Relaxed structures from a DFT study of Ta(CH3NCH2)(N(CH3)2)4 adsorbed on Si-terminated TaSi2(10-12)

They can include metastable forms and reference structures, such as a clean host or a free molecule. Learned potentials proposed many of the starting structures, and made any amorphous part.

A slab (C10H29N5Si80Ta37), relaxed in rev-vdW-DF2 with the first 60 atoms held:
161
Lattice="14.3049 0 0 -1.4219 14.2341 0 0 0 27.5" pbc="T T F"
Si 10.787 1.638 6
Si 6.519 2.264 6.038
Si -0.297 5.197 6
Si 9.74 5.822 6.038
Si 2.923 8.755 6
Si 12.961 9.381 6.038
Si 6.144 12.314 6
Si 1.877 12.939 6.038
Si 13.721 0.529 6.488
Si 2.636 4.087 6.488
Si 5.857 7.646 6.488
Si 9.078 11.204 6.488
Ta 8.317 0.564 6.88
Si 4.068 1.101 6.86
Ta 11.538 4.123 6.88
Si 7.289 4.66 6.86
Ta 0.454 7.681 6.88
Si 10.509 8.218 6.86
Ta 3.675 11.24 6.88
Si -0.575 11.777 6.86
Ta 0.257 3.004 7.31
Ta 3.478 6.563 7.31
Ta 6.698 10.121 7.31
Ta 9.919 13.68 7.31
Ta 1.67 0.107 7.74
Ta 4.891 3.665 7.74
Ta 8.112 7.224 7.74
Ta 11.332 10.782 7.74
Si 9.069 3.049 7.759
Si 12.289 6.607 7.759
Si 1.205 10.166 7.759
Si 4.426 13.724 7.759
Si 12.182 1.921 8.132
Si 1.098 5.48 8.132
Si 4.319 9.038 8.132
Si 7.539 12.597 8.132
Si 6.761 2.045 8.581
Si 2.493 2.671 8.62
Si 9.981 5.604 8.581
Si 5.714 6.229 8.62
Si 13.202 9.162 8.581
Si 8.935 9.788 8.62
Si 2.118 12.721 8.581
Si 12.156 13.346 8.62
Si 9.695 0.936 9.069
Si 12.915 4.494 9.069
Si 1.831 8.053 9.069
Si 5.052 11.611 9.069
Si 0.042 1.508 9.442
Si 3.263 5.067 9.442
Si 6.483 8.625 9.442
Si 9.704 12.184 9.442
Ta 4.291 0.971 9.461
Ta 7.512 4.53 9.461
Ta 10.733 8.088 9.461
Ta -0.351 11.647 9.461
Ta 10.536 3.411 9.891
Ta -0.548 6.97 9.891
Ta 2.672 10.528 9.891
Ta 5.893 14.087 9.891
Ta 11.951 0.525 10.3
Si 5.053 3.442 10.306
Si 8.26 7.002 10.311
Ta 4.085 7.631 10.296
Si 11.482 10.567 10.31
Ta 7.307 11.193 10.304
Si 0.405 14.118 10.304
Ta 0.874 4.085 10.356
Si 8.189 2.321 10.695
Si 11.392 5.884 10.676
Si 0.306 9.464 10.69
Si 3.537 12.996 10.692
Si 12.776 3.058 11.143
Si 1.704 6.633 11.132
Si 4.916 10.199 11.168
Si 8.134 13.766 11.172
Si 2.68 2.449 11.257
Si 5.912 6.013 11.259
Si 9.142 9.584 11.259
Si 12.345 13.142 11.275
Si 5.676 1.334 11.671
Si 8.859 4.928 11.714
Si 12.091 8.49 11.732
Si 1 12.028 11.713
Ta 0.289 1.417 12.033
Ta 3.49 4.961 12.031
Ta 6.72 8.522 12.032
Ta 9.945 12.091 12.025
Si 13.577 5.458 12.149
Si 10.387 1.899 12.222
Si 2.525 9.048 12.184
Si 5.762 12.602 12.22
Ta 3.326 0.223 12.364
Ta 6.55 3.784 12.375
Ta 9.741 7.361 12.392
Ta 12.972 10.906 12.386
Ta 7.906 0.913 12.838
Ta 11.142 4.427 12.753
Ta 0.092 7.983 12.779
Ta 3.255 11.587 12.834
Si 12.219 0.348 12.934
Si 4.322 7.434 12.92
Si 7.569 10.957 12.942
Si 4.223 2.666 13.137
Si 1.077 3.945 13.082
Si 7.358 6.226 13.238
Si -0.476 13.337 13.222
Si 10.57 9.804 13.253
Si 12.028 6.757 13.519
Si 8.882 3.313 13.62
Si 4.922 9.808 13.578
Si 0.998 10.412 13.618
Si 8.151 13.351 13.578
Si 4.207 14.008 13.618
Si 13.018 2.877 13.69
Si 1.88 6.343 13.687
H -0.113 7.696 14.823
H 2.044 2.108 14.94
C 13.153 7.27 15.038
H 3.686 4.649 15.286
H 0.382 1.132 15.371
H 4.227 6.328 15.511
N 13.315 2.756 15.604
N 2.114 6.071 15.588
H 12.648 8.09 15.58
H 13.039 0.659 15.799
H 3.584 2.404 15.769
C 3.494 5.572 15.845
C 2.505 2.208 15.929
H 11.457 3.777 15.866
N 13.307 6.077 15.871
H 2.728 8.096 15.894
C 13.826 1.411 15.983
H 11.353 2.014 15.982
Ta 0.434 4.556 16.072
H 11.195 5.952 16.058
C 11.974 2.889 16.243
C 2.021 7.364 16.325
H 1.016 7.792 16.281
H 2.437 1.234 16.454
N 1.907 3.283 16.71
C 12.088 6.058 16.704
H 3.637 5.403 16.921
H 14.104 1.378 17.047
H 12.072 2.935 17.339
H 11.977 7.01 17.253
H 12.098 5.233 17.419
H 2.288 7.199 17.381
H 3.744 3.394 17.756
C 2.66 3.35 17.962
N 0.063 4.756 18.04
H -0.087 6.871 18.087
H 0.117 2.69 18.521
H 2.498 2.435 18.564
H 2.385 4.226 18.56
C -0.094 6.014 18.766
C -0.104 3.655 18.986
H 13.156 3.637 19.351
H 13.273 6.029 19.352
H 0.74 6.13 19.485
H 0.544 3.779 19.872

A slab (C10H29N5Si80Ta37), relaxed in rev-vdW-DF2 with the first 60 atoms held:
161
Lattice="14.3049 0 0 -1.4219 14.2341 0 0 0 27.5" pbc="T T F"
Si 10.787 1.638 6
Si 6.519 2.264 6.038
Si -0.297 5.197 6
Si 9.74 5.822 6.038
Si 2.923 8.755 6
Si 12.961 9.381 6.038
Si 6.144 12.314 6
Si 1.877 12.939 6.038
Si 13.721 0.529 6.488
Si 2.636 4.087 6.488
Si 5.857 7.646 6.488
Si 9.078 11.204 6.488
Ta 8.317 0.564 6.88
Si 4.068 1.101 6.86
Ta 11.538 4.123 6.88
Si 7.289 4.66 6.86
Ta 0.454 7.681 6.88
Si 10.509 8.218 6.86
Ta 3.675 11.24 6.88
Si -0.575 11.777 6.86
Ta 0.257 3.004 7.31
Ta 3.478 6.563 7.31
Ta 6.698 10.121 7.31
Ta 9.919 13.68 7.31
Ta 1.67 0.107 7.74
Ta 4.891 3.665 7.74
Ta 8.112 7.224 7.74
Ta 11.332 10.782 7.74
Si 9.069 3.049 7.759
Si 12.289 6.607 7.759
Si 1.205 10.166 7.759
Si 4.426 13.724 7.759
Si 12.182 1.921 8.132
Si 1.098 5.48 8.132
Si 4.319 9.038 8.132
Si 7.539 12.597 8.132
Si 6.761 2.045 8.581
Si 2.493 2.671 8.62
Si 9.981 5.604 8.581
Si 5.714 6.229 8.62
Si 13.202 9.162 8.581
Si 8.935 9.788 8.62
Si 2.118 12.721 8.581
Si 12.156 13.346 8.62
Si 9.695 0.936 9.069
Si 12.915 4.494 9.069
Si 1.831 8.053 9.069
Si 5.052 11.611 9.069
Si 0.042 1.508 9.442
Si 3.263 5.067 9.442
Si 6.483 8.625 9.442
Si 9.704 12.184 9.442
Ta 4.291 0.971 9.461
Ta 7.512 4.53 9.461
Ta 10.733 8.088 9.461
Ta -0.351 11.647 9.461
Ta 10.536 3.411 9.891
Ta -0.548 6.97 9.891
Ta 2.672 10.528 9.891
Ta 5.893 14.087 9.891
Ta 11.949 0.516 10.3
Si 5.038 3.443 10.297
Ta 0.866 4.075 10.3
Si 8.28 7.026 10.309
Ta 4.099 7.649 10.329
Si 11.492 10.566 10.308
Ta 7.304 11.181 10.279
Si 0.401 14.121 10.313
Si 8.192 2.318 10.684
Si 11.399 5.881 10.693
Si 0.318 9.444 10.692
Si 3.53 13.002 10.696
Si 12.773 3.086 11.175
Si 1.699 6.65 11.168
Si 4.907 10.206 11.177
Si 8.135 13.752 11.163
Si 2.697 2.461 11.271
Si 5.9 6.031 11.33
Si 9.151 9.583 11.251
Si 12.36 13.132 11.255
Si 5.641 1.347 11.712
Si 12.092 8.491 11.714
Si 1.021 12.041 11.705
Si 8.856 4.923 11.756
Ta 0.28 1.411 12.024
Ta 3.512 4.971 12.032
Ta 6.734 8.565 11.997
Ta 9.945 12.084 12.032
Si 10.406 1.925 12.195
Si 13.623 5.484 12.197
Si 2.509 9.03 12.198
Si 5.747 12.613 12.192
Ta 6.543 3.756 12.32
Ta 3.319 0.227 12.387
Ta 9.78 7.355 12.37
Ta 12.99 10.909 12.383
Ta 7.908 0.91 12.825
Ta 11.126 4.477 12.842
Ta 0.045 8.034 12.826
Ta 3.303 11.577 12.815
Si 12.209 0.269 12.943
Si 1.118 3.813 12.944
Si 7.529 10.996 12.884
Si 4.35 7.489 12.985
Si 4.177 2.679 13.238
Si 7.421 6.348 13.248
Si 10.586 9.789 13.24
Si -0.486 13.347 13.227
Si 12.738 2.629 13.577
Si 8.873 3.262 13.604
Si 1.635 6.169 13.554
Si 12.091 6.867 13.608
Si 1.011 10.456 13.6
Si 8.157 13.368 13.569
Si 4.225 13.967 13.624
Si 5.106 9.864 13.784
H 5.954 5.398 15.023
C 6.958 5.845 15.073
H 2.796 9.118 15.326
H 7.643 9.384 15.311
H 7.676 5.049 15.358
H 8.892 7.635 15.42
H 7.23 11.092 15.609
N 5.569 9.748 15.703
H 3.338 4.573 15.843
C 7.015 10.05 15.909
H 5.17 11.838 15.898
N 6.982 6.913 16.06
H 1.557 8.129 16.126
H 3.765 10.802 16.22
H 2.626 6.137 16.309
C 8.372 7.273 16.331
C 2.369 8.861 16.305
C 4.846 10.884 16.352
H 5.401 3.857 16.682
C 3.273 5.324 16.656
H 8.926 6.373 16.664
H 1.892 9.768 16.729
Ta 5.292 7.699 16.899
N 4.606 5.81 16.996
H 7.277 9.95 16.977
H 8.453 8.044 17.106
N 3.378 8.318 17.193
C 5.413 4.67 17.433
H 5.084 10.918 17.426
H 2.796 4.825 17.522
H 6.455 4.955 17.613
H 1.886 7.227 18.253
H 4.996 4.255 18.371
C 2.744 7.898 18.444
H 7.474 6.465 18.716
N 6.101 8.077 18.664
H 2.356 8.781 18.987
H 3.45 7.37 19.1
H 4.785 9.69 19.077
C 7.079 7.252 19.366
C 5.61 9.138 19.543
H 7.925 7.871 19.717
H 6.423 9.851 19.775
H 6.62 6.777 20.253
H 5.249 8.717 20.5

A slab (C10H29N5Si80Ta37), relaxed in rev-vdW-DF2 with the first 60 atoms held:
161
Lattice="14.3049 0 0 -1.4219 14.2341 0 0 0 27.5" pbc="T T F"
Si 10.787 1.638 6
Si 6.519 2.264 6.038
Si -0.297 5.197 6
Si 9.74 5.822 6.038
Si 2.923 8.755 6
Si 12.961 9.381 6.038
Si 6.144 12.314 6
Si 1.877 12.939 6.038
Si 13.721 0.529 6.488
Si 2.636 4.087 6.488
Si 5.857 7.646 6.488
Si 9.078 11.204 6.488
Ta 8.317 0.564 6.88
Si 4.068 1.101 6.86
Ta 11.538 4.123 6.88
Si 7.289 4.66 6.86
Ta 0.454 7.681 6.88
Si 10.509 8.218 6.86
Ta 3.675 11.24 6.88
Si -0.575 11.777 6.86
Ta 0.257 3.004 7.31
Ta 3.478 6.563 7.31
Ta 6.698 10.121 7.31
Ta 9.919 13.68 7.31
Ta 1.67 0.107 7.74
Ta 4.891 3.665 7.74
Ta 8.112 7.224 7.74
Ta 11.332 10.782 7.74
Si 9.069 3.049 7.759
Si 12.289 6.607 7.759
Si 1.205 10.166 7.759
Si 4.426 13.724 7.759
Si 12.182 1.921 8.132
Si 1.098 5.48 8.132
Si 4.319 9.038 8.132
Si 7.539 12.597 8.132
Si 6.761 2.045 8.581
Si 2.493 2.671 8.62
Si 9.981 5.604 8.581
Si 5.714 6.229 8.62
Si 13.202 9.162 8.581
Si 8.935 9.788 8.62
Si 2.118 12.721 8.581
Si 12.156 13.346 8.62
Si 9.695 0.936 9.069
Si 12.915 4.494 9.069
Si 1.831 8.053 9.069
Si 5.052 11.611 9.069
Si 0.042 1.508 9.442
Si 3.263 5.067 9.442
Si 6.483 8.625 9.442
Si 9.704 12.184 9.442
Ta 4.291 0.971 9.461
Ta 7.512 4.53 9.461
Ta 10.733 8.088 9.461
Ta -0.351 11.647 9.461
Ta 10.536 3.411 9.891
Ta -0.548 6.97 9.891
Ta 2.672 10.528 9.891
Ta 5.893 14.087 9.891
Ta 11.95 0.517 10.299
Si 5.045 3.443 10.307
Ta 0.87 4.091 10.302
Si 8.259 6.996 10.305
Ta 4.08 7.625 10.298
Si 11.493 10.553 10.31
Ta 7.305 11.191 10.297
Si 0.403 14.133 10.306
Si 8.178 2.326 10.696
Si 11.408 5.875 10.689
Si 0.311 9.437 10.735
Si 3.539 13.007 10.684
Si 4.92 10.188 11.145
Si 12.784 3.075 11.172
Si 1.68 6.647 11.208
Si 9.135 9.567 11.206
Si 12.36 13.14 11.25
Si 8.135 13.759 11.171
Si 2.694 2.463 11.267
Si 5.917 6.017 11.259
Si 5.651 1.359 11.701
Si 8.849 4.92 11.704
Si 1.012 12.062 11.68
Si 12.143 8.474 11.8
Ta 0.287 1.409 12.023
Ta 3.505 4.962 12.003
Ta 6.728 8.521 12.027
Ta 9.945 12.083 12.022
Si 10.4 1.894 12.208
Si 13.59 5.505 12.216
Si 2.534 9.054 12.189
Si 5.769 12.601 12.204
Ta 3.321 0.235 12.382
Ta 6.532 3.789 12.379
Ta 9.742 7.352 12.376
Ta 12.985 10.925 12.368
Ta 7.904 0.903 12.833
Ta 11.097 4.418 12.786
Ta 3.274 11.607 12.812
Si 12.235 0.244 12.946
Si 1.09 3.893 12.896
Si 4.323 7.43 12.914
Si 7.585 10.941 12.933
Ta 0.148 8.028 12.972
Si 4.179 2.666 13.218
Si 7.37 6.222 13.241
Si 10.477 9.803 13.208
Si -0.501 13.343 13.234
Si 4.98 9.86 13.543
Si 12.728 2.607 13.574
Si 8.851 3.294 13.603
Si 11.951 6.71 13.599
Si 1.026 10.513 13.571
Si 8.105 13.312 13.576
Si 4.222 13.997 13.612
Si 1.926 6.201 13.791
H 12.36 9.7 14.865
N -0.575 8.12 15.245
H 2.604 8.954 15.214
H 2.733 3.643 15.286
H 13.393 6.024 15.334
C 12.798 6.972 15.315
H 4.391 5.231 15.486
N 2.314 5.713 15.596
H 1.025 4.005 15.662
H 4.052 6.962 15.704
C 13.039 9.352 15.664
H -0.54 10.155 15.847
C 2.06 4.284 15.887
C 3.726 5.957 15.987
H 12.12 7.011 16.19
H 4.058 8.965 16.248
C 2.963 9.137 16.238
H 2.8 10.208 16.468
H 12.764 4.702 16.627
H 12.44 9.172 16.572
Ta 0.693 7.216 16.656
H 2.267 4.078 16.948
H 3.834 5.839 17.079
N 2.28 8.278 17.196
H 13.848 3.531 17.402
C 13.41 4.543 17.497
N 0.16 5.539 17.608
H 0.791 10.03 17.949
N -0.244 8.187 18.182
H 12.771 4.53 18.402
H 3.871 7.879 18.536
C 2.885 8.383 18.513
H -0.905 10.185 18.458
C 0.01 9.574 18.567
C 0.949 5.301 18.812
H 1.868 5.906 18.823
H 12.715 6.652 18.756
H 3.055 9.443 18.779
H 1.26 4.242 18.872
H 12.052 8.3 18.85
C 12.963 7.688 19.002
H 2.242 7.939 19.283
H 0.311 9.637 19.63
H 0.373 5.536 19.727
H 13.209 7.752 20.08

A slab (C10H29N5Si80Ta37), relaxed in rev-vdW-DF2 with the first 60 atoms held:
161
Lattice="14.3049 0 0 -1.4219 14.2341 0 0 0 27.5" pbc="T T F"
Si 10.787 1.638 6
Si 6.519 2.264 6.038
Si -0.297 5.197 6
Si 9.74 5.822 6.038
Si 2.923 8.755 6
Si 12.961 9.381 6.038
Si 6.144 12.314 6
Si 1.877 12.939 6.038
Si 13.721 0.529 6.488
Si 2.636 4.087 6.488
Si 5.857 7.646 6.488
Si 9.078 11.204 6.488
Ta 8.317 0.564 6.88
Si 4.068 1.101 6.86
Ta 11.538 4.123 6.88
Si 7.289 4.66 6.86
Ta 0.454 7.681 6.88
Si 10.509 8.218 6.86
Ta 3.675 11.24 6.88
Si -0.575 11.777 6.86
Ta 0.257 3.004 7.31
Ta 3.478 6.563 7.31
Ta 6.698 10.121 7.31
Ta 9.919 13.68 7.31
Ta 1.67 0.107 7.74
Ta 4.891 3.665 7.74
Ta 8.112 7.224 7.74
Ta 11.332 10.782 7.74
Si 9.069 3.049 7.759
Si 12.289 6.607 7.759
Si 1.205 10.166 7.759
Si 4.426 13.724 7.759
Si 12.182 1.921 8.132
Si 1.098 5.48 8.132
Si 4.319 9.038 8.132
Si 7.539 12.597 8.132
Si 6.761 2.045 8.581
Si 2.493 2.671 8.62
Si 9.981 5.604 8.581
Si 5.714 6.229 8.62
Si 13.202 9.162 8.581
Si 8.935 9.788 8.62
Si 2.118 12.721 8.581
Si 12.156 13.346 8.62
Si 9.695 0.936 9.069
Si 12.915 4.494 9.069
Si 1.831 8.053 9.069
Si 5.052 11.611 9.069
Si 0.042 1.508 9.442
Si 3.263 5.067 9.442
Si 6.483 8.625 9.442
Si 9.704 12.184 9.442
Ta 4.291 0.971 9.461
Ta 7.512 4.53 9.461
Ta 10.733 8.088 9.461
Ta -0.351 11.647 9.461
Ta 10.536 3.411 9.891
Ta -0.548 6.97 9.891
Ta 2.672 10.528 9.891
Ta 5.893 14.087 9.891
Ta 11.948 0.514 10.298
Si 5.042 3.447 10.314
Ta 0.871 4.085 10.297
Si 8.264 6.999 10.307
Ta 4.084 7.625 10.295
Si 11.486 10.564 10.307
Ta 7.308 11.19 10.299
Si 0.404 14.122 10.31
Si 8.178 2.327 10.697
Si 11.406 5.871 10.687
Si 0.309 9.451 10.702
Si 3.535 13.003 10.693
Si 4.916 10.181 11.139
Si 12.78 3.072 11.168
Si 1.695 6.645 11.178
Si 9.144 9.578 11.242
Si 8.133 13.76 11.173
Si 2.701 2.457 11.26
Si 5.912 6.013 11.268
Si 12.358 13.138 11.254
Si 5.647 1.359 11.709
Si 8.861 4.921 11.714
Si 12.098 8.493 11.73
Si 0.999 12.04 11.711
Ta 0.286 1.408 12.022
Ta 3.491 4.969 12.03
Ta 6.73 8.521 12.026
Ta 9.944 12.087 12.024
Si 10.401 1.909 12.212
Si 13.616 5.466 12.205
Si 2.518 9.044 12.181
Si 5.762 12.601 12.203
Ta 3.32 0.227 12.384
Ta 6.536 3.786 12.386
Ta 9.747 7.357 12.378
Ta 12.975 10.915 12.378
Ta 7.905 0.908 12.835
Ta 11.124 4.438 12.812
Ta 0.083 8.017 12.832
Ta 3.263 11.588 12.823
Si 12.226 0.246 12.943
Si 1.123 3.856 12.89
Si 4.32 7.423 12.917
Si 7.575 10.95 12.937
Si 4.165 2.659 13.234
Si 7.374 6.224 13.24
Si 10.55 9.805 13.242
Si -0.503 13.343 13.238
Si 12.034 6.773 13.54
Si 5.002 9.871 13.528
Si 12.745 2.608 13.567
Si 8.86 3.305 13.612
Si 1.008 10.438 13.626
Si 8.105 13.317 13.579
Si 4.219 13.989 13.615
Si 1.73 6.212 13.773
H -0.589 8.476 14.784
C 12.932 7.678 15.027
H 12.089 8.344 15.319
H 3.029 8.602 15.277
H 3.692 4.61 15.436
H 1.651 3.649 15.543
H 0.132 4.591 15.594
N 1.916 5.772 15.673
H 3.978 6.341 15.718
H 12.219 5.194 15.875
C 1.153 4.531 15.987
C 3.342 5.495 15.996
N 13.438 6.925 16.154
H 4.547 8.347 16.201
C 3.517 8.757 16.252
H 3.617 9.851 16.393
C 12.465 5.952 16.645
H 12.718 10.241 16.639
H 0.6 11.187 16.73
H 11.51 6.451 16.91
H 1.107 4.363 17.078
H 3.469 5.297 17.073
Ta 0.884 7.394 17.102
N 2.748 8.144 17.315
H 12.378 8.669 17.434
N 0.129 9.232 17.407
H 12.847 5.432 17.534
C 13.008 9.564 17.465
H 1.945 10.334 17.523
C 0.866 10.49 17.547
H 12.798 10.102 18.409
H 0.599 10.981 18.502
H 4.384 7.882 18.63
C 3.387 8.364 18.607
H 2.284 5.314 18.715
H 3.546 9.444 18.8
N 0.576 6.568 18.855
C 1.444 5.525 19.39
H 13.191 7.718 19.39
H 2.783 7.96 19.43
H 0.884 4.585 19.551
C -0.449 6.958 19.814
H 13.246 6.083 20.104
H 1.868 5.839 20.362
H 0.012 7.368 20.732
